Relaxed structures from a DFT study of MoO(C6H6) adsorbed on Mo(111)

They can include metastable forms and reference structures, such as a clean host or a free molecule. Learned potentials proposed many of the starting structures, and made any amorphous part.

A slab (C6H6Mo85O), relaxed in rev-vdW-DF2 with the first 42 atoms held:
98
Lattice="11.7814 0 0 -5.8907 10.203 0 0 0 27.5" pbc="T T F"
Mo 9.257 0.486 6
Mo 1.683 1.943 6
Mo 5.891 3.401 6
Mo -1.683 4.859 6
Mo 2.525 6.316 6
Mo 6.732 7.774 6
Mo -0.841 9.231 6
Mo 6.732 0.972 6.909
Mo -0.841 2.429 6.909
Mo 3.366 3.887 6.909
Mo 7.574 5.344 6.909
Mo 0 6.802 6.909
Mo 4.208 8.26 6.909
Mo -3.366 9.717 6.909
Mo 0 0 7.818
Mo 4.208 1.458 7.818
Mo 8.415 2.915 7.818
Mo 0.842 4.373 7.818
Mo 5.049 5.83 7.818
Mo -2.525 7.288 7.818
Mo 1.683 8.745 7.818
Mo 9.257 0.486 8.727
Mo 1.683 1.943 8.727
Mo 5.891 3.401 8.727
Mo -1.683 4.859 8.727
Mo 2.525 6.316 8.727
Mo 6.732 7.774 8.727
Mo -0.841 9.231 8.727
Mo 6.732 0.972 9.636
Mo -0.841 2.429 9.636
Mo 3.366 3.887 9.636
Mo 7.574 5.344 9.636
Mo 0 6.802 9.636
Mo 4.208 8.26 9.636
Mo -3.366 9.717 9.636
Mo 0 0 10.545
Mo 4.208 1.458 10.545
Mo 8.415 2.915 10.545
Mo 0.842 4.373 10.545
Mo 5.049 5.83 10.545
Mo -2.525 7.288 10.545
Mo 1.683 8.745 10.545
Mo 9.252 0.481 11.466
Mo 1.681 1.937 11.463
Mo 5.891 3.403 11.464
Mo -1.685 4.861 11.47
Mo 2.519 6.319 11.474
Mo 6.731 7.78 11.473
Mo -0.846 9.223 11.46
Mo 6.729 0.975 12.383
Mo -0.842 2.422 12.372
Mo 3.366 3.89 12.379
Mo 7.572 5.349 12.388
Mo -0.01 6.81 12.39
Mo 4.206 8.254 12.389
Mo -3.383 9.695 12.386
Mo 4.19 1.45 13.285
Mo 8.412 2.897 13.291
Mo 0.819 4.393 13.294
Mo 5.054 5.842 13.29
Mo -2.504 7.291 13.313
Mo 1.66 8.731 13.321
Mo 5.884 10.193 13.304
Mo 9.25 0.465 14.242
Mo 1.692 1.919 14.204
Mo 5.899 3.427 14.249
Mo -1.698 4.863 14.22
Mo 2.512 6.312 14.235
Mo -0.856 9.251 14.152
Mo 6.772 7.78 14.297
Mo -0.837 2.429 15.003
Mo 3.349 3.911 14.998
Mo 7.582 5.323 15.02
Mo 4.196 8.247 15.022
Mo 6.721 0.982 15.053
Mo -3.436 9.742 15.138
Mo 0.046 6.76 15.209
Mo 5.054 5.85 15.734
Mo 11.688 0.03 15.781
Mo 4.201 1.534 15.797
Mo 8.398 2.886 15.752
Mo 0.867 4.207 15.785
Mo -2.527 7.222 15.906
Mo 1.683 8.785 15.899
Mo -0.966 9.281 16.695
O 3.263 0.182 16.997
C 0.16 5.958 17.309
H 2.159 6.75 17.548
C 1.109 7.052 17.465
C -1.25 6.215 17.604
H 0.543 4.962 17.697
H -1.885 5.333 17.741
C 0.698 8.306 18.103
C -1.631 7.449 18.256
H 1.473 8.91 18.591
H -2.613 7.507 18.736
C -0.641 8.409 18.654
H -0.859 9.137 19.439

A slab (C6H6Mo85O), relaxed in rev-vdW-DF2 with the first 42 atoms held:
98
Lattice="11.7814 0 0 -5.8907 10.203 0 0 0 27.5" pbc="T T F"
Mo 9.257 0.486 6
Mo 1.683 1.943 6
Mo 5.891 3.401 6
Mo -1.683 4.859 6
Mo 2.525 6.316 6
Mo 6.732 7.774 6
Mo -0.841 9.231 6
Mo 6.732 0.972 6.909
Mo -0.841 2.429 6.909
Mo 3.366 3.887 6.909
Mo 7.574 5.344 6.909
Mo 0 6.802 6.909
Mo 4.208 8.26 6.909
Mo -3.366 9.717 6.909
Mo 0 0 7.818
Mo 4.208 1.458 7.818
Mo 8.415 2.915 7.818
Mo 0.842 4.373 7.818
Mo 5.049 5.83 7.818
Mo -2.525 7.288 7.818
Mo 1.683 8.745 7.818
Mo 9.257 0.486 8.727
Mo 1.683 1.943 8.727
Mo 5.891 3.401 8.727
Mo -1.683 4.859 8.727
Mo 2.525 6.316 8.727
Mo 6.732 7.774 8.727
Mo -0.841 9.231 8.727
Mo 6.732 0.972 9.636
Mo -0.841 2.429 9.636
Mo 3.366 3.887 9.636
Mo 7.574 5.344 9.636
Mo 0 6.802 9.636
Mo 4.208 8.26 9.636
Mo -3.366 9.717 9.636
Mo 0 0 10.545
Mo 4.208 1.458 10.545
Mo 8.415 2.915 10.545
Mo 0.842 4.373 10.545
Mo 5.049 5.83 10.545
Mo -2.525 7.288 10.545
Mo 1.683 8.745 10.545
Mo 9.262 0.481 11.474
Mo 1.682 1.949 11.468
Mo 5.891 3.402 11.463
Mo -1.68 4.861 11.475
Mo 2.517 6.322 11.462
Mo 6.725 7.779 11.46
Mo -0.837 9.231 11.469
Mo 6.736 0.962 12.387
Mo -0.845 2.429 12.389
Mo 3.372 3.882 12.384
Mo 7.582 5.338 12.38
Mo 0.012 6.799 12.389
Mo 4.197 8.278 12.386
Mo -3.37 9.714 12.372
Mo 11.771 0.004 13.302
Mo 4.189 1.462 13.292
Mo 8.416 2.897 13.293
Mo 0.837 4.391 13.321
Mo 5.048 5.845 13.285
Mo -2.501 7.291 13.294
Mo 1.675 8.719 13.315
Mo 1.663 1.953 14.246
Mo 5.897 3.376 14.248
Mo -1.687 4.863 14.236
Mo 2.55 6.308 14.155
Mo 6.702 7.771 14.205
Mo -0.834 9.236 14.218
Mo 9.235 0.439 14.288
Mo 6.703 0.964 15.019
Mo -0.856 2.437 15.024
Mo 7.599 5.34 14.999
Mo -3.379 9.705 15
Mo 3.38 3.878 15.058
Mo 4.252 8.298 15.135
Mo -0.067 6.777 15.203
Mo 8.412 2.892 15.735
Mo 0.061 0.054 15.778
Mo 4.182 1.469 15.754
Mo 5.112 5.788 15.799
Mo -2.688 7.345 15.789
Mo 0.861 4.347 15.893
Mo 1.607 8.764 15.914
Mo 2.623 6.385 16.697
O 4.406 7.285 16.99
C -0.813 7.085 17.308
H -1.139 4.958 17.542
C -0.348 5.711 17.461
C 0.12 8.171 17.616
H -1.865 7.256 17.697
H -0.319 9.163 17.762
C 0.941 5.429 18.102
C 1.376 7.87 18.27
H 1.068 4.452 18.584
C 1.705 6.529 18.66
H 1.927 8.685 18.75
H 2.444 6.344 19.442

A slab (C6H6Mo85O), relaxed in rev-vdW-DF2 with the first 42 atoms held:
98
Lattice="11.7814 0 0 -5.8907 10.203 0 0 0 27.5" pbc="T T F"
Mo 9.257 0.486 6
Mo 1.683 1.943 6
Mo 5.891 3.401 6
Mo -1.683 4.859 6
Mo 2.525 6.316 6
Mo 6.732 7.774 6
Mo -0.841 9.231 6
Mo 6.732 0.972 6.909
Mo -0.841 2.429 6.909
Mo 3.366 3.887 6.909
Mo 7.574 5.344 6.909
Mo 0 6.802 6.909
Mo 4.208 8.26 6.909
Mo -3.366 9.717 6.909
Mo 0 0 7.818
Mo 4.208 1.458 7.818
Mo 8.415 2.915 7.818
Mo 0.842 4.373 7.818
Mo 5.049 5.83 7.818
Mo -2.525 7.288 7.818
Mo 1.683 8.745 7.818
Mo 9.257 0.486 8.727
Mo 1.683 1.943 8.727
Mo 5.891 3.401 8.727
Mo -1.683 4.859 8.727
Mo 2.525 6.316 8.727
Mo 6.732 7.774 8.727
Mo -0.841 9.231 8.727
Mo 6.732 0.972 9.636
Mo -0.841 2.429 9.636
Mo 3.366 3.887 9.636
Mo 7.574 5.344 9.636
Mo 0 6.802 9.636
Mo 4.208 8.26 9.636
Mo -3.366 9.717 9.636
Mo 0 0 10.545
Mo 4.208 1.458 10.545
Mo 8.415 2.915 10.545
Mo 0.842 4.373 10.545
Mo 5.049 5.83 10.545
Mo -2.525 7.288 10.545
Mo 1.683 8.745 10.545
Mo 9.261 0.491 11.459
Mo 1.685 1.939 11.477
Mo 5.891 3.396 11.474
Mo -1.688 4.864 11.466
Mo 2.531 6.307 11.464
Mo 6.738 7.779 11.477
Mo -0.855 9.233 11.452
Mo 6.73 0.971 12.385
Mo -0.844 2.42 12.389
Mo 3.366 3.877 12.398
Mo 7.569 5.343 12.396
Mo 0.006 6.794 12.384
Mo 4.222 8.253 12.385
Mo -3.358 9.718 12.381
Mo 1.696 8.735 13.248
Mo 4.19 1.43 13.31
Mo 8.401 2.907 13.291
Mo 0.823 4.378 13.287
Mo 5.044 5.824 13.301
Mo -2.526 7.321 13.315
Mo -5.869 10.197 13.307
Mo 9.229 0.448 14.233
Mo 1.702 1.949 14.23
Mo -1.72 4.864 14.249
Mo -0.798 9.233 14.154
Mo 5.854 3.361 14.269
Mo 2.524 6.345 14.256
Mo 6.748 7.771 14.268
Mo 6.751 0.955 15.034
Mo -0.86 2.413 14.998
Mo 3.338 3.905 15.014
Mo 7.548 5.328 15.025
Mo 0.011 6.796 15.033
Mo 4.227 8.258 15.017
Mo -3.416 9.762 15.216
Mo 8.405 2.903 15.745
Mo 0.793 4.39 15.737
Mo 5.039 5.808 15.742
Mo 11.669 0.003 15.787
Mo -2.475 7.255 15.818
Mo 1.718 8.743 15.927
Mo 4.223 1.462 15.974
Mo -0.779 9.218 16.743
C -4.097 10.004 17.34
H 1.463 1.962 17.445
C 2.217 1.18 17.564
O 0.936 8.925 17.654
C -3.076 8.957 17.667
H -5.121 9.752 17.738
H -3.518 7.954 17.846
C 3.46 1.519 18.124
H 3.653 2.559 18.405
C 4.355 0.472 18.557
C -1.978 9.318 18.559
H 5.226 0.746 19.155
H -1.555 8.586 19.251

A slab (C6H6Mo85O), relaxed in rev-vdW-DF2 with the first 42 atoms held:
98
Lattice="11.7814 0 0 -5.8907 10.203 0 0 0 27.5" pbc="T T F"
Mo 9.257 0.486 6
Mo 1.683 1.943 6
Mo 5.891 3.401 6
Mo -1.683 4.859 6
Mo 2.525 6.316 6
Mo 6.732 7.774 6
Mo -0.841 9.231 6
Mo 6.732 0.972 6.909
Mo -0.841 2.429 6.909
Mo 3.366 3.887 6.909
Mo 7.574 5.344 6.909
Mo 0 6.802 6.909
Mo 4.208 8.26 6.909
Mo -3.366 9.717 6.909
Mo 0 0 7.818
Mo 4.208 1.458 7.818
Mo 8.415 2.915 7.818
Mo 0.842 4.373 7.818
Mo 5.049 5.83 7.818
Mo -2.525 7.288 7.818
Mo 1.683 8.745 7.818
Mo 9.257 0.486 8.727
Mo 1.683 1.943 8.727
Mo 5.891 3.401 8.727
Mo -1.683 4.859 8.727
Mo 2.525 6.316 8.727
Mo 6.732 7.774 8.727
Mo -0.841 9.231 8.727
Mo 6.732 0.972 9.636
Mo -0.841 2.429 9.636
Mo 3.366 3.887 9.636
Mo 7.574 5.344 9.636
Mo 0 6.802 9.636
Mo 4.208 8.26 9.636
Mo -3.366 9.717 9.636
Mo 0 0 10.545
Mo 4.208 1.458 10.545
Mo 8.415 2.915 10.545
Mo 0.842 4.373 10.545
Mo 5.049 5.83 10.545
Mo -2.525 7.288 10.545
Mo 1.683 8.745 10.545
Mo 9.257 0.482 11.472
Mo 1.682 1.951 11.469
Mo 5.897 3.392 11.464
Mo -1.681 4.865 11.477
Mo 2.509 6.319 11.458
Mo 6.737 7.78 11.453
Mo -0.837 9.227 11.475
Mo 6.732 0.964 12.394
Mo -0.844 2.434 12.394
Mo 3.372 3.878 12.384
Mo 7.586 5.34 12.378
Mo 0.009 6.798 12.397
Mo 4.205 8.262 12.377
Mo -3.369 9.714 12.384
Mo 5.064 5.822 13.243
Mo 11.772 0.007 13.288
Mo 4.193 1.46 13.293
Mo 8.412 2.903 13.3
Mo 0.842 4.405 13.325
Mo -2.503 7.291 13.306
Mo 1.667 8.71 13.32
Mo -1.682 4.858 14.235
Mo 2.592 6.297 14.15
Mo 6.686 7.745 14.216
Mo -0.842 9.24 14.231
Mo 9.23 0.466 14.252
Mo 1.651 1.969 14.25
Mo 5.881 3.437 14.254
Mo 6.702 0.974 15.015
Mo -0.871 2.432 15.022
Mo 3.395 3.88 15.038
Mo 7.598 5.342 15.007
Mo 4.23 8.252 15.024
Mo -3.391 9.715 15.004
Mo -0.052 6.816 15.234
Mo 4.181 1.463 15.745
Mo 8.405 2.881 15.743
Mo 5.879 10.201 15.743
Mo -2.711 7.341 15.795
Mo 0.905 4.384 15.898
Mo 1.728 8.701 15.897
Mo 5.111 5.83 15.952
Mo 2.683 6.287 16.756
C -0.854 6.974 17.302
C -0.376 5.612 17.508
C 0.091 8.063 17.52
H -1.153 4.844 17.575
H -0.347 9.064 17.593
O 4.394 5.966 17.697
H -1.901 7.172 17.699
C 0.888 5.377 18.192
C 1.356 7.81 18.193
H 1.035 4.409 18.684
C 1.661 6.489 18.677
H 1.856 8.653 18.681
H 2.381 6.35 19.484
